Relaxed surfaces of Mo6Ni6C (Fd-3m)

Miller indices refer to the conventional cell with roughly a = 10.8 Å. A slab's termination, or an adsorbate's site, needn't be the most stable one. Unless it was free, the lattice is the bulk crystal's, which may come from another functional.

A (100) slab (8 C, 48 Mo and 48 Ni atoms), relaxed in RPBE:
104
Lattice="7.7558 0 0 0 15.5115 0 0 0 25.5483" pbc="T T F"
Ni 2.373 1.939 7.33
Ni 5.383 1.939 7.33
Ni 0 0.637 7.711
Ni 0 3.241 7.711
Ni 0 8.204 7.709
Ni 0 11.185 7.709
Mo 0 5.772 8.336
Mo 0 13.618 8.336
C 3.878 5.799 8.604
C 3.878 13.591 8.604
Mo 2.392 4.289 8.763
Mo 5.364 4.289 8.763
Mo 2.397 7.305 8.817
Mo 5.359 7.305 8.817
Mo 2.397 12.085 8.817
Mo 5.359 12.085 8.817
Mo 2.392 15.101 8.763
Mo 5.364 15.101 8.763
Ni 1.349 9.695 9.17
Ni 6.407 9.695 9.17
Mo 3.878 1.939 9.309
Mo 3.878 9.695 9.346
Ni 1.29 1.939 9.465
Ni 6.466 1.939 9.465
Ni 0 0.02 10.027
Ni 0 3.858 10.027
Ni 0 7.838 10.033
Ni 0 11.551 10.033
Ni 1.28 5.824 10.513
Ni 6.476 5.824 10.513
Ni 1.28 13.565 10.513
Ni 6.476 13.565 10.513
Mo 3.878 5.807 10.88
Mo 3.878 13.583 10.88
Mo 2.331 8.177 11.338
Mo 5.425 8.177 11.338
Mo 2.331 11.212 11.338
Mo 5.425 11.212 11.338
Mo 2.351 0.407 11.354
Mo 5.404 0.407 11.354
Mo 2.351 3.471 11.354
Mo 5.404 3.471 11.354
C 3.878 9.695 11.409
C 3.878 1.939 11.45
Mo 0 1.939 11.96
Mo 0 9.695 12.017
Ni 0 4.495 12.33
Ni 0 7.147 12.335
Ni 0 12.242 12.335
Ni 0 14.895 12.33
Ni 1.939 5.82 12.774
Ni 5.817 5.82 12.774
Ni 1.939 13.569 12.774
Ni 5.817 13.569 12.774
Ni 3.878 4.495 13.219
Ni 3.878 7.147 13.213
Ni 3.878 12.242 13.213
Ni 3.878 14.895 13.219
Mo 3.878 9.695 13.531
Mo 3.878 1.939 13.588
C 0 1.939 14.098
C 0 9.695 14.14
Mo 1.526 0.407 14.194
Mo 6.229 0.407 14.194
Mo 1.526 3.471 14.194
Mo 6.229 3.471 14.194
Mo 1.547 8.177 14.21
Mo 6.209 8.177 14.21
Mo 1.547 11.212 14.21
Mo 6.209 11.212 14.21
Mo 0 5.807 14.668
Mo 0 13.583 14.668
Ni 2.598 5.824 15.035
Ni 5.158 5.824 15.035
Ni 2.598 13.565 15.035
Ni 5.158 13.565 15.035
Ni 3.878 0.02 15.521
Ni 3.878 3.858 15.521
Ni 3.878 7.838 15.515
Ni 3.878 11.551 15.515
Ni 2.588 1.939 16.083
Ni 5.168 1.939 16.083
Mo 0 1.939 16.24
Mo 0 9.695 16.203
Ni 2.529 9.695 16.378
Ni 5.227 9.695 16.378
Mo 1.481 7.305 16.731
Mo 6.275 7.305 16.731
Mo 1.481 12.085 16.731
Mo 6.275 12.085 16.731
Mo 1.486 4.289 16.785
Mo 6.27 4.289 16.785
Mo 1.486 15.101 16.785
Mo 6.27 15.101 16.785
C 0 5.799 16.945
C 0 13.591 16.945
Mo 3.878 5.772 17.212
Mo 3.878 13.618 17.212
Ni 3.878 0.637 17.838
Ni 3.878 3.241 17.838
Ni 3.878 8.204 17.84
Ni 3.878 11.185 17.84
Ni 1.505 1.939 18.218
Ni 6.251 1.939 18.218

A (100) slab with H added as an adsorbate (8 C, 1 H, 48 Mo and 48 Ni atoms), relaxed in RPBE with the first 54 atoms held:
105
Lattice="7.7558 0 0 0 15.5115 0 0 0 25.5483" pbc="T T F"
Ni 2.373 1.939 6.08
Ni 5.383 1.939 6.08
Ni 0 0.637 6.461
Ni 0 3.241 6.461
Ni 0 8.204 6.459
Ni 0 11.185 6.459
Mo 0 5.772 7.086
Mo 0 13.618 7.086
C 3.878 5.799 7.354
C 3.878 13.591 7.354
Mo 2.392 4.289 7.513
Mo 5.364 4.289 7.513
Mo 2.392 15.101 7.513
Mo 5.364 15.101 7.513
Mo 2.397 7.305 7.567
Mo 5.359 7.305 7.567
Mo 2.397 12.085 7.567
Mo 5.359 12.085 7.567
Ni 1.349 9.695 7.92
Ni 6.407 9.695 7.92
Mo 3.878 1.939 8.059
Mo 3.878 9.695 8.096
Ni 1.29 1.939 8.215
Ni 6.466 1.939 8.215
Ni 0 0.02 8.777
Ni 0 3.858 8.777
Ni 0 7.838 8.783
Ni 0 11.551 8.783
Ni 1.28 5.824 9.263
Ni 6.476 5.824 9.263
Ni 1.28 13.565 9.263
Ni 6.476 13.565 9.263
Mo 3.878 5.807 9.63
Mo 3.878 13.583 9.63
Mo 2.351 0.407 10.104
Mo 5.404 0.407 10.104
Mo 2.351 3.471 10.104
Mo 5.404 3.471 10.104
Mo 2.331 8.177 10.088
Mo 5.425 8.177 10.088
Mo 2.331 11.212 10.088
Mo 5.425 11.212 10.088
C 3.878 1.939 10.2
C 3.878 9.695 10.159
Mo 0 1.939 10.71
Mo 0 9.695 10.767
Ni 0 4.495 11.08
Ni 0 7.147 11.085
Ni 0 12.242 11.085
Ni 0 14.895 11.08
Ni 1.939 5.82 11.524
Ni 5.817 5.82 11.524
Ni 1.939 13.569 11.524
Ni 5.817 13.569 11.524
Ni 3.878 4.496 11.968
Ni 3.878 7.147 11.958
Ni 3.878 12.239 11.966
Ni 3.878 14.897 11.967
Mo 3.878 1.941 12.34
Mo 3.878 9.695 12.288
C 0 1.942 12.849
Mo 1.529 0.413 12.94
Mo 6.226 0.413 12.94
Mo 1.526 3.474 12.944
Mo 6.23 3.474 12.944
C 0 9.693 12.9
Mo 1.549 8.184 12.951
Mo 6.207 8.184 12.951
Mo 1.539 11.222 12.98
Mo 6.217 11.222 12.98
Mo 0 5.802 13.417
Mo 0 13.583 13.417
Ni 2.598 5.826 13.784
Ni 5.158 5.826 13.784
Ni 2.601 13.577 13.783
Ni 5.154 13.577 13.783
Ni 3.878 0.025 14.276
Ni 3.878 3.863 14.272
Ni 3.878 7.831 14.261
Ni 3.878 11.565 14.28
Ni 2.589 1.946 14.836
Ni 5.167 1.946 14.836
Mo 0 1.937 14.987
Mo 0 9.673 14.982
Ni 2.546 9.694 15.091
Ni 5.21 9.694 15.091
Mo 1.489 4.292 15.537
Mo 6.267 4.292 15.537
Mo 1.476 7.305 15.474
Mo 6.28 7.305 15.474
Mo 1.469 12.096 15.504
Mo 6.287 12.096 15.504
Mo 1.492 15.122 15.527
Mo 6.263 15.122 15.527
C 0 5.798 15.697
C 0 13.634 15.67
Mo 3.878 5.772 15.964
Mo 3.878 13.592 15.963
H 0 11.03 16.383
Ni 3.878 0.635 16.586
Ni 3.878 3.242 16.59
Ni 3.878 8.208 16.578
Ni 3.878 11.154 16.605
Ni 1.502 1.943 16.972
Ni 6.254 1.943 16.972

A (100) slab with H added as an adsorbate (8 C, 1 H, 48 Mo and 48 Ni atoms), relaxed in RPBE with the first 54 atoms held:
105
Lattice="7.7558 0 0 0 15.5115 0 0 0 25.5483" pbc="T T F"
Ni 2.373 1.939 6.08
Ni 5.383 1.939 6.08
Ni 0 0.637 6.461
Ni 0 3.241 6.461
Ni 0 8.204 6.459
Ni 0 11.185 6.459
Mo 0 5.772 7.086
Mo 0 13.618 7.086
C 3.878 5.799 7.354
C 3.878 13.591 7.354
Mo 2.392 4.289 7.513
Mo 5.364 4.289 7.513
Mo 2.392 15.101 7.513
Mo 5.364 15.101 7.513
Mo 2.397 7.305 7.567
Mo 5.359 7.305 7.567
Mo 2.397 12.085 7.567
Mo 5.359 12.085 7.567
Ni 1.349 9.695 7.92
Ni 6.407 9.695 7.92
Mo 3.878 1.939 8.059
Mo 3.878 9.695 8.096
Ni 1.29 1.939 8.215
Ni 6.466 1.939 8.215
Ni 0 0.02 8.777
Ni 0 3.858 8.777
Ni 0 7.838 8.783
Ni 0 11.551 8.783
Ni 1.28 5.824 9.263
Ni 6.476 5.824 9.263
Ni 1.28 13.565 9.263
Ni 6.476 13.565 9.263
Mo 3.878 5.807 9.63
Mo 3.878 13.583 9.63
Mo 2.351 0.407 10.104
Mo 5.404 0.407 10.104
Mo 2.351 3.471 10.104
Mo 5.404 3.471 10.104
Mo 2.331 8.177 10.088
Mo 5.425 8.177 10.088
Mo 2.331 11.212 10.088
Mo 5.425 11.212 10.088
C 3.878 1.939 10.2
C 3.878 9.695 10.159
Mo 0 1.939 10.71
Mo 0 9.695 10.767
Ni 0 4.495 11.08
Ni 0 7.147 11.085
Ni 0 12.242 11.085
Ni 0 14.895 11.08
Ni 1.939 5.82 11.524
Ni 5.817 5.82 11.524
Ni 1.939 13.569 11.524
Ni 5.817 13.569 11.524
Ni 3.88 4.495 11.968
Ni 3.878 7.143 11.959
Ni 3.879 12.241 11.963
Ni 3.879 14.894 11.969
Mo 3.877 1.938 12.338
Mo 3.87 9.691 12.285
C 0.003 1.941 12.847
Mo 1.529 0.409 12.942
Mo 6.23 0.408 12.942
Mo 1.532 3.475 12.945
Mo 6.234 3.479 12.95
C 0.002 9.692 12.888
Mo 1.554 8.175 12.951
Mo 6.207 8.177 12.964
Mo 1.548 11.214 12.954
Mo 6.212 11.215 12.962
Mo 0 5.813 13.422
Mo 0.001 13.586 13.417
Ni 2.595 5.838 13.79
Ni 5.158 5.825 13.792
Ni 2.599 13.566 13.785
Ni 5.158 13.567 13.785
Ni 3.878 0.02 14.273
Ni 3.88 3.856 14.267
Ni 3.885 7.843 14.257
Ni 3.883 11.552 14.262
Ni 2.588 1.937 14.836
Ni 5.168 1.94 14.833
Mo 0.013 9.69 14.95
Mo 0 1.94 14.986
Ni 2.529 9.704 15.096
Ni 5.234 9.691 15.135
Mo 1.487 4.281 15.528
Mo 6.275 4.286 15.534
Mo 1.503 7.282 15.541
Mo 6.284 7.309 15.474
Mo 1.482 12.088 15.477
Mo 6.275 12.082 15.48
Mo 1.488 15.1 15.537
Mo 6.271 15.101 15.535
C -0.001 5.795 15.697
C 0 13.59 15.693
Mo 3.847 5.781 15.972
Mo 3.879 13.615 15.963
Ni 3.881 0.636 16.589
Ni 3.883 3.243 16.581
Ni 3.877 8.264 16.594
Ni 3.878 11.175 16.584
Ni 1.501 1.934 16.97
Ni 6.254 1.931 16.968
H 2.828 7.048 17.124

A (100) slab with H added as an adsorbate (8 C, 1 H, 48 Mo and 48 Ni atoms), relaxed in RPBE with the first 54 atoms held:
105
Lattice="7.7558 0 0 0 15.5115 0 0 0 25.5483" pbc="T T F"
Ni 2.373 1.939 6.08
Ni 5.383 1.939 6.08
Ni 0 0.637 6.461
Ni 0 3.241 6.461
Ni 0 8.204 6.459
Ni 0 11.185 6.459
Mo 0 5.772 7.086
Mo 0 13.618 7.086
C 3.878 5.799 7.354
C 3.878 13.591 7.354
Mo 2.392 4.289 7.513
Mo 5.364 4.289 7.513
Mo 2.392 15.101 7.513
Mo 5.364 15.101 7.513
Mo 2.397 7.305 7.567
Mo 5.359 7.305 7.567
Mo 2.397 12.085 7.567
Mo 5.359 12.085 7.567
Ni 1.349 9.695 7.92
Ni 6.407 9.695 7.92
Mo 3.878 1.939 8.059
Mo 3.878 9.695 8.096
Ni 1.29 1.939 8.215
Ni 6.466 1.939 8.215
Ni 0 0.02 8.777
Ni 0 3.858 8.777
Ni 0 7.838 8.783
Ni 0 11.551 8.783
Ni 1.28 5.824 9.263
Ni 6.476 5.824 9.263
Ni 1.28 13.565 9.263
Ni 6.476 13.565 9.263
Mo 3.878 5.807 9.63
Mo 3.878 13.583 9.63
Mo 2.351 0.407 10.104
Mo 5.404 0.407 10.104
Mo 2.351 3.471 10.104
Mo 5.404 3.471 10.104
Mo 2.331 8.177 10.088
Mo 5.425 8.177 10.088
Mo 2.331 11.212 10.088
Mo 5.425 11.212 10.088
C 3.878 1.939 10.2
C 3.878 9.695 10.159
Mo 0 1.939 10.71
Mo 0 9.695 10.767
Ni 0 4.495 11.08
Ni 0 7.147 11.085
Ni 0 12.242 11.085
Ni 0 14.895 11.08
Ni 1.939 5.82 11.524
Ni 5.817 5.82 11.524
Ni 1.939 13.569 11.524
Ni 5.817 13.569 11.524
Ni 3.878 4.495 11.968
Ni 3.876 7.147 11.962
Ni 3.876 12.243 11.962
Ni 3.878 14.894 11.968
Mo 3.877 1.939 12.338
Mo 3.87 9.695 12.291
C 0.001 1.939 12.848
Mo 1.528 0.406 12.944
Mo 6.23 0.407 12.943
Mo 1.528 3.471 12.944
Mo 6.23 3.471 12.943
C 7.751 9.695 12.886
Mo 1.541 8.176 12.969
Mo 6.205 8.175 12.951
Mo 1.541 11.213 12.969
Mo 6.205 11.214 12.951
Mo 0 5.806 13.419
Mo 0 13.584 13.419
Ni 2.592 5.825 13.791
Ni 5.155 5.821 13.782
Ni 2.592 13.565 13.791
Ni 5.155 13.568 13.782
Ni 3.878 0.023 14.27
Ni 3.878 3.855 14.27
Ni 3.875 7.828 14.268
Ni 3.875 11.562 14.268
Ni 2.586 1.939 14.837
Ni 5.171 1.939 14.833
Mo 0.003 1.939 14.987
Mo 7.737 9.695 14.953
Ni 2.583 9.695 15.13
Ni 5.22 9.695 15.094
Mo 1.491 4.293 15.538
Mo 6.27 4.284 15.535
Mo 1.458 7.305 15.49
Mo 6.27 7.304 15.478
Mo 1.458 12.085 15.49
Mo 6.27 12.086 15.478
Mo 1.491 15.097 15.538
Mo 6.27 15.106 15.535
C 7.75 5.794 15.697
C 7.75 13.596 15.697
Mo 3.88 5.76 15.963
Mo 3.88 13.63 15.963
H 1.444 9.695 16.278
Ni 3.88 0.641 16.588
Ni 3.88 3.237 16.588
Ni 3.965 8.177 16.6
Ni 3.965 11.213 16.6
Ni 1.495 1.939 16.971
Ni 6.259 1.939 16.97

A (100) slab with CO added as an adsorbate (9 C, 48 Mo, 48 Ni and 1 O atoms), relaxed in RPBE with the first 54 atoms held:
106
Lattice="7.7558 0 0 0 15.5115 0 0 0 25.5483" pbc="T T F"
Ni 2.373 1.939 6.08
Ni 5.383 1.939 6.08
Ni 0 0.637 6.461
Ni 0 3.241 6.461
Ni 0 8.204 6.459
Ni 0 11.185 6.459
Mo 0 5.772 7.086
Mo 0 13.618 7.086
C 3.878 5.799 7.354
C 3.878 13.591 7.354
Mo 2.392 4.289 7.513
Mo 5.364 4.289 7.513
Mo 2.392 15.101 7.513
Mo 5.364 15.101 7.513
Mo 2.397 7.305 7.567
Mo 5.359 7.305 7.567
Mo 2.397 12.085 7.567
Mo 5.359 12.085 7.567
Ni 1.349 9.695 7.92
Ni 6.407 9.695 7.92
Mo 3.878 1.939 8.059
Mo 3.878 9.695 8.096
Ni 1.29 1.939 8.215
Ni 6.466 1.939 8.215
Ni 0 0.02 8.777
Ni 0 3.858 8.777
Ni 0 7.838 8.783
Ni 0 11.551 8.783
Ni 1.28 5.824 9.263
Ni 6.476 5.824 9.263
Ni 1.28 13.565 9.263
Ni 6.476 13.565 9.263
Mo 3.878 5.807 9.63
Mo 3.878 13.583 9.63
Mo 2.351 0.407 10.104
Mo 5.404 0.407 10.104
Mo 2.351 3.471 10.104
Mo 5.404 3.471 10.104
Mo 2.331 8.177 10.088
Mo 5.425 8.177 10.088
Mo 2.331 11.212 10.088
Mo 5.425 11.212 10.088
C 3.878 1.939 10.2
C 3.878 9.695 10.159
Mo 0 1.939 10.71
Mo 0 9.695 10.767
Ni 0 4.495 11.08
Ni 0 7.147 11.085
Ni 0 12.242 11.085
Ni 0 14.895 11.08
Ni 1.939 5.82 11.524
Ni 5.817 5.82 11.524
Ni 1.939 13.569 11.524
Ni 5.817 13.569 11.524
Ni 3.878 4.494 11.975
Ni 3.878 7.146 11.964
Ni 3.878 12.243 11.964
Ni 3.878 14.895 11.975
Mo 3.883 1.939 12.342
Mo 3.88 9.695 12.282
C 0.002 1.939 12.837
Mo 1.529 0.401 12.938
Mo 6.226 0.406 12.946
Mo 1.528 3.477 12.938
Mo 6.226 3.472 12.947
C 0.001 9.695 12.89
Mo 1.547 8.176 12.963
Mo 6.21 8.176 12.963
Mo 1.547 11.214 12.963
Mo 6.21 11.213 12.963
Mo 0.001 5.805 13.415
Mo 0.001 13.585 13.415
Ni 2.603 5.823 13.787
Ni 5.157 5.823 13.787
Ni 2.603 13.566 13.787
Ni 5.157 13.566 13.787
Ni 3.881 0.018 14.289
Ni 3.881 3.86 14.29
Ni 3.88 7.837 14.269
Ni 3.88 11.552 14.269
Ni 2.578 1.939 14.787
Ni 5.178 1.939 14.836
Mo 0.007 1.938 14.982
Mo 0.002 9.695 14.954
Ni 2.531 9.695 15.118
Ni 5.229 9.695 15.122
Mo 1.484 4.282 15.527
Mo 6.264 4.288 15.535
Mo 1.481 7.303 15.48
Mo 6.274 7.302 15.482
Mo 1.481 12.086 15.481
Mo 6.274 12.087 15.483
Mo 1.485 15.107 15.527
Mo 6.264 15.102 15.535
C 0.001 5.792 15.689
C 0.001 13.597 15.69
Mo 3.886 5.769 15.975
Mo 3.886 13.62 15.975
Ni 3.848 0.677 16.646
Ni 3.849 3.199 16.648
Ni 3.878 8.216 16.589
Ni 3.878 11.173 16.589
Ni 1.595 1.938 17.011
Ni 6.325 1.939 16.967
C 3.419 1.934 18.08
O 3.378 1.936 19.274

A (100) slab with CO added as an adsorbate (9 C, 48 Mo, 48 Ni and 1 O atoms), relaxed in RPBE with the first 54 atoms held:
106
Lattice="7.7558 0 0 0 15.5115 0 0 0 25.5483" pbc="T T F"
Ni 2.373 1.939 6.08
Ni 5.383 1.939 6.08
Ni 0 0.637 6.461
Ni 0 3.241 6.461
Ni 0 8.204 6.459
Ni 0 11.185 6.459
Mo 0 5.772 7.086
Mo 0 13.618 7.086
C 3.878 5.799 7.354
C 3.878 13.591 7.354
Mo 2.392 4.289 7.513
Mo 5.364 4.289 7.513
Mo 2.392 15.101 7.513
Mo 5.364 15.101 7.513
Mo 2.397 7.305 7.567
Mo 5.359 7.305 7.567
Mo 2.397 12.085 7.567
Mo 5.359 12.085 7.567
Ni 1.349 9.695 7.92
Ni 6.407 9.695 7.92
Mo 3.878 1.939 8.059
Mo 3.878 9.695 8.096
Ni 1.29 1.939 8.215
Ni 6.466 1.939 8.215
Ni 0 0.02 8.777
Ni 0 3.858 8.777
Ni 0 7.838 8.783
Ni 0 11.551 8.783
Ni 1.28 5.824 9.263
Ni 6.476 5.824 9.263
Ni 1.28 13.565 9.263
Ni 6.476 13.565 9.263
Mo 3.878 5.807 9.63
Mo 3.878 13.583 9.63
Mo 2.351 0.407 10.104
Mo 5.404 0.407 10.104
Mo 2.351 3.471 10.104
Mo 5.404 3.471 10.104
Mo 2.331 8.177 10.088
Mo 5.425 8.177 10.088
Mo 2.331 11.212 10.088
Mo 5.425 11.212 10.088
C 3.878 1.939 10.2
C 3.878 9.695 10.159
Mo 0 1.939 10.71
Mo 0 9.695 10.767
Ni 0 4.495 11.08
Ni 0 7.147 11.085
Ni 0 12.242 11.085
Ni 0 14.895 11.08
Ni 1.939 5.82 11.524
Ni 5.817 5.82 11.524
Ni 1.939 13.569 11.524
Ni 5.817 13.569 11.524
Ni 3.878 4.495 11.975
Ni 3.878 7.146 11.965
Ni 3.878 12.244 11.966
Ni 3.878 14.896 11.975
Mo 3.878 1.94 12.34
Mo 3.878 9.695 12.281
C 0 1.94 12.841
Mo 1.529 0.403 12.942
Mo 6.227 0.403 12.942
Mo 1.529 3.476 12.942
Mo 6.227 3.476 12.942
C 0 9.696 12.89
Mo 1.546 8.177 12.964
Mo 6.209 8.177 12.964
Mo 1.547 11.214 12.965
Mo 6.209 11.214 12.965
Mo 0 5.805 13.414
Mo 0 13.586 13.414
Ni 2.601 5.825 13.787
Ni 5.155 5.825 13.787
Ni 2.601 13.566 13.787
Ni 5.155 13.566 13.787
Ni 3.878 0.019 14.289
Ni 3.878 3.862 14.289
Ni 3.878 7.841 14.27
Ni 3.878 11.551 14.271
Ni 2.578 1.94 14.802
Ni 5.178 1.94 14.802
Mo 0 1.941 14.993
Mo 0 9.697 14.955
Ni 2.528 9.697 15.132
Ni 5.227 9.697 15.132
Mo 1.489 4.289 15.533
Mo 6.266 4.289 15.533
Mo 1.481 7.306 15.481
Mo 6.275 7.306 15.481
Mo 1.481 12.088 15.481
Mo 6.275 12.088 15.481
Mo 1.49 15.105 15.532
Mo 6.266 15.105 15.532
C 0 5.796 15.689
C 0 13.598 15.689
Mo 3.878 5.762 15.977
Mo 3.878 13.63 15.977
Ni 3.878 8.21 16.593
Ni 3.878 11.182 16.594
Ni 3.878 0.687 16.653
Ni 3.878 3.195 16.652
Ni 1.504 1.941 16.97
Ni 6.252 1.941 16.97
C 3.878 1.942 18.12
O 3.878 1.941 19.308

A (100) slab (8 C, 48 Mo and 48 Ni atoms), relaxed in r2SCAN:
104
Lattice="7.6561 0 0 0 15.3122 0 0 0 25.4073" pbc="T T F"
Ni 2.25 1.914 7.349
Ni 5.406 1.914 7.349
Ni 0 0.66 7.734
Ni 0 3.168 7.734
Ni 0 8.141 7.742
Ni 0 10.999 7.742
Mo 0 5.699 8.317
Mo 0 13.441 8.317
C 3.828 5.727 8.584
C 3.828 13.413 8.584
Mo 2.342 4.222 8.73
Mo 5.314 4.222 8.73
Mo 2.342 14.918 8.73
Mo 5.314 14.918 8.73
Mo 2.346 7.224 8.786
Mo 5.311 7.224 8.786
Mo 2.346 11.916 8.786
Mo 5.311 11.916 8.786
Mo 3.828 1.914 9.247
Ni 1.316 9.57 9.19
Ni 6.34 9.57 9.19
Mo 3.828 9.57 9.309
Ni 1.262 1.914 9.465
Ni 6.394 1.914 9.465
Ni 0 0.013 9.994
Ni 0 3.815 9.994
Ni 0 7.721 10.003
Ni 0 11.419 10.003
Ni 1.259 5.746 10.474
Ni 6.397 5.746 10.474
Ni 1.259 13.394 10.474
Ni 6.397 13.394 10.474
Mo 3.828 5.733 10.849
Mo 3.828 13.407 10.849
Mo 2.311 0.387 11.304
Mo 5.346 0.387 11.304
Mo 2.311 3.441 11.304
Mo 5.346 3.441 11.304
Mo 2.293 8.057 11.291
Mo 5.364 8.057 11.291
Mo 2.293 11.083 11.291
Mo 5.364 11.083 11.291
C 3.828 1.914 11.38
C 3.828 9.57 11.364
Mo 0 1.914 11.889
Mo 0 9.57 11.927
Ni 0 4.447 12.258
Ni 0 7.042 12.263
Ni 0 12.098 12.263
Ni 0 14.693 12.258
Ni 1.914 5.743 12.704
Ni 5.742 5.743 12.704
Ni 1.914 13.397 12.704
Ni 5.742 13.397 12.704
Ni 3.828 4.447 13.149
Ni 3.828 7.042 13.144
Ni 3.828 12.098 13.144
Ni 3.828 14.693 13.149
Mo 3.828 1.914 13.518
Mo 3.828 9.57 13.48
C 0 1.914 14.027
C 0 9.57 14.044
Mo 1.518 0.387 14.103
Mo 6.139 0.387 14.103
Mo 1.518 3.441 14.103
Mo 6.139 3.441 14.103
Mo 1.536 8.057 14.116
Mo 6.121 8.057 14.116
Mo 1.536 11.083 14.116
Mo 6.121 11.083 14.116
Mo 0 5.733 14.558
Mo 0 13.407 14.558
Ni 2.569 5.746 14.933
Ni 5.087 5.746 14.933
Ni 2.569 13.394 14.933
Ni 5.087 13.394 14.933
Ni 3.828 0.013 15.413
Ni 3.828 3.815 15.413
Ni 3.828 7.721 15.404
Ni 3.828 11.419 15.404
Ni 2.566 1.914 15.942
Ni 5.09 1.914 15.942
Mo 0 9.57 16.099
Mo 0 1.914 16.161
Ni 2.512 9.57 16.217
Ni 5.144 9.57 16.217
Mo 1.483 7.224 16.621
Mo 6.174 7.224 16.621
Mo 1.483 11.916 16.621
Mo 6.174 11.916 16.621
Mo 1.486 4.222 16.677
Mo 6.17 4.222 16.677
Mo 1.486 14.918 16.677
Mo 6.17 14.918 16.677
C 0 5.727 16.823
C 0 13.413 16.823
Mo 3.828 5.699 17.09
Mo 3.828 13.441 17.09
Ni 3.828 0.66 17.674
Ni 3.828 3.168 17.674
Ni 3.828 8.141 17.665
Ni 3.828 10.999 17.665
Ni 1.578 1.914 18.058
Ni 6.078 1.914 18.058

A (100) slab (4 C, 24 Mo and 24 Ni atoms), relaxed in r2SCAN with the first 21 atoms held:
52
Lattice="7.6561 0 0 0 7.6561 0 0 0 24.9551" pbc="T T F"
Ni 0.64 3.828 10.449
Ni 3.189 3.828 10.449
Mo 5.742 3.828 10.801
C 5.742 0 11.35
Mo 4.217 1.525 11.35
Mo 7.267 1.525 11.35
Mo 4.217 6.131 11.35
Mo 7.267 6.131 11.35
Mo 1.914 0 11.9
Ni 1.914 2.554 12.251
Ni 1.914 5.103 12.251
Ni 0 3.828 12.704
Ni 3.828 3.828 12.704
Ni 5.742 2.554 13.156
Ni 5.742 5.103 13.156
Mo 5.742 0 13.507
C 1.914 0 14.057
Mo 0.389 1.525 14.057
Mo 3.439 1.525 14.057
Mo 0.389 6.131 14.057
Mo 3.439 6.131 14.057
Ni 4.156 0 7.357
Ni 7.329 0 7.357
Ni 1.914 1.258 7.746
Ni 1.914 6.398 7.746
Mo 1.914 3.828 8.307
C 5.742 3.828 8.565
Mo 4.256 2.313 8.724
Mo 7.228 2.313 8.724
Mo 4.256 5.344 8.724
Mo 7.228 5.344 8.724
Mo 5.742 0 9.253
Ni 0.646 0 9.479
Ni 3.182 0 9.479
Ni 1.914 1.904 9.992
Ni 1.914 5.753 9.992
Mo 1.914 3.828 14.551
Ni 4.487 3.828 14.921
Ni 6.997 3.828 14.921
Ni 5.742 1.853 15.391
Ni 5.742 5.803 15.391
Mo 1.914 0 16.093
Ni 4.422 0 16.163
Ni 7.062 0 16.163
Mo 0.432 2.338 16.599
Mo 3.396 2.338 16.599
Mo 0.432 5.318 16.599
Mo 3.396 5.318 16.599
C 1.914 3.828 16.822
Mo 5.742 3.828 17.075
Ni 5.742 1.392 17.643
Ni 5.742 6.264 17.643

A (111) slab (8 C, 48 Mo and 48 Ni atoms), relaxed in r2SCAN:
104
Lattice="7.6561 0 0 0 13.2607 0 0 0 27.0823" pbc="T T F"
Ni 0.08 0.057 7.426
Ni 1.981 3.189 7.409
Ni 7.557 6.732 7.428
Ni 2.142 0.963 8.023
Ni 5.588 7.826 8.025
Ni 5.656 0.346 8.503
Ni 0.701 4.803 8.507
Ni 3.244 4.875 8.495
Ni 1.988 6.988 8.499
Ni 4.425 11.441 8.518
Ni 6.916 11.364 8.491
Mo 7.358 2.396 8.556
Mo 4.206 2.454 8.57
Mo 5.791 5.169 8.583
Mo 0.303 9.021 8.59
Mo 3.425 9.052 8.63
Mo 1.834 11.707 8.591
C 5.783 3.329 9.63
C 1.865 9.932 9.683
Mo 0.411 0.23 9.941
Mo 1.954 2.826 9.939
Mo 3.44 0.197 9.97
Mo 4.238 6.877 9.969
Mo 7.231 6.892 9.964
Mo 5.705 9.489 9.957
Ni 1.939 5.533 10.346
Ni 5.726 12.152 10.345
Mo 5.755 1.576 10.861
Mo 4.247 4.193 10.866
Mo 7.267 4.193 10.869
Mo 1.894 8.189 10.89
Mo 0.373 10.819 10.889
Mo 3.41 10.819 10.885
C 1.921 1.1 11.215
C 5.735 7.742 11.241
Ni 1.927 4.073 12.203
Ni 0.658 6.25 12.209
Ni 3.178 6.251 12.229
Ni 5.724 10.705 12.221
Ni 4.487 12.878 12.225
Ni 6.992 12.887 12.201
Mo 0.399 1.985 12.452
Mo 3.443 1.986 12.462
Mo 5.747 5.977 12.479
Mo 4.214 8.613 12.487
Mo 7.249 8.611 12.482
Mo 1.906 12.615 12.47
Ni 5.755 3.318 12.77
Ni 1.896 9.945 12.784
Ni 5.741 1.111 13.537
Ni 0.012 4.423 13.543
Ni 3.84 4.418 13.54
Ni 1.913 7.73 13.546
Ni 3.812 11.045 13.542
Ni 7.64 11.056 13.54
Ni 1.927 5.523 14.312
Ni 5.724 12.156 14.299
Mo 0.386 0.228 14.595
Mo 3.421 0.23 14.6
Mo 1.919 2.864 14.603
Mo 4.227 6.855 14.631
Mo 7.271 6.855 14.62
Mo 5.734 9.486 14.613
Ni 4.486 2.59 14.873
Ni 7.006 2.589 14.854
Ni 5.755 4.767 14.879
Ni 0.659 9.223 14.858
Ni 3.164 9.215 14.881
Ni 1.896 11.396 14.861
C 1.907 1.099 15.842
C 5.749 7.741 15.868
Mo 5.722 0.651 16.192
Mo 0.419 4.647 16.216
Mo 3.439 4.647 16.213
Mo 1.927 7.265 16.221
Mo 4.201 11.282 16.193
Mo 7.238 11.282 16.197
Ni 5.767 3.307 16.737
Ni 1.897 9.95 16.737
Mo 3.403 1.948 17.118
Mo 0.41 1.964 17.114
Mo 5.782 6.015 17.143
Mo 4.239 8.611 17.142
Mo 7.268 8.644 17.112
Mo 1.877 12.612 17.126
C 5.693 12.169 17.399
C 1.955 5.511 17.452
Mo 1.963 3.672 18.5
Mo 0.378 6.386 18.513
Mo 3.529 6.444 18.526
Mo 5.662 10.394 18.491
Mo 7.254 13.049 18.452
Mo 4.131 13.08 18.492
Ni 5.816 1.852 18.583
Ni 4.529 4.037 18.575
Ni 7.072 3.966 18.588
Ni 1.828 8.495 18.579
Ni 0.597 10.661 18.564
Ni 3.088 10.737 18.591
Ni 1.76 1.014 19.058
Ni 5.97 7.877 19.059
Ni 3.729 2.109 19.654
Ni 5.809 5.651 19.673
Ni 3.908 8.783 19.656
